Relaxed structures: Fm-3m Au(111) on Pnna BiTaO4(010)

4 cells of Au(111) on 1 of BiTaO4(010), with [1-21] along [001]; the film is strained by −1.4% and −3.1% in the plane and +3.1% along its normal. The learned potential PET-MAD placed the film on the substrate, for up to three pairs of terminations. DFT then relaxed up to 6 Å on each side of the interface, with the rest of the substrate held and the rest of the film rigid, and the same atoms of each slab alone.

The strained slab of Fm-3m Au(111) alone (Au20), relaxed in r2SCAN+rVV10:
20
Lattice="4.963 0 0 0 5.6338 0 0 0 23.04" pbc="T T F"
Au 4.827 1.043 6.643
Au 2.346 2.451 6.643
Au 4.827 3.86 6.643
Au 2.346 5.268 6.643
Au 1.533 1.04 9.118
Au 4.014 2.448 9.118
Au 1.533 3.857 9.118
Au 4.015 5.265 9.118
Au 3.197 1.038 11.524
Au 0.716 2.447 11.524
Au 3.197 3.855 11.524
Au 0.716 5.264 11.524
Au 4.851 1.032 13.976
Au 2.37 2.441 13.976
Au 4.851 3.849 13.976
Au 2.37 5.257 13.976
Au 1.543 1.033 16.492
Au 4.024 2.441 16.492
Au 1.543 3.85 16.492
Au 4.024 5.258 16.492
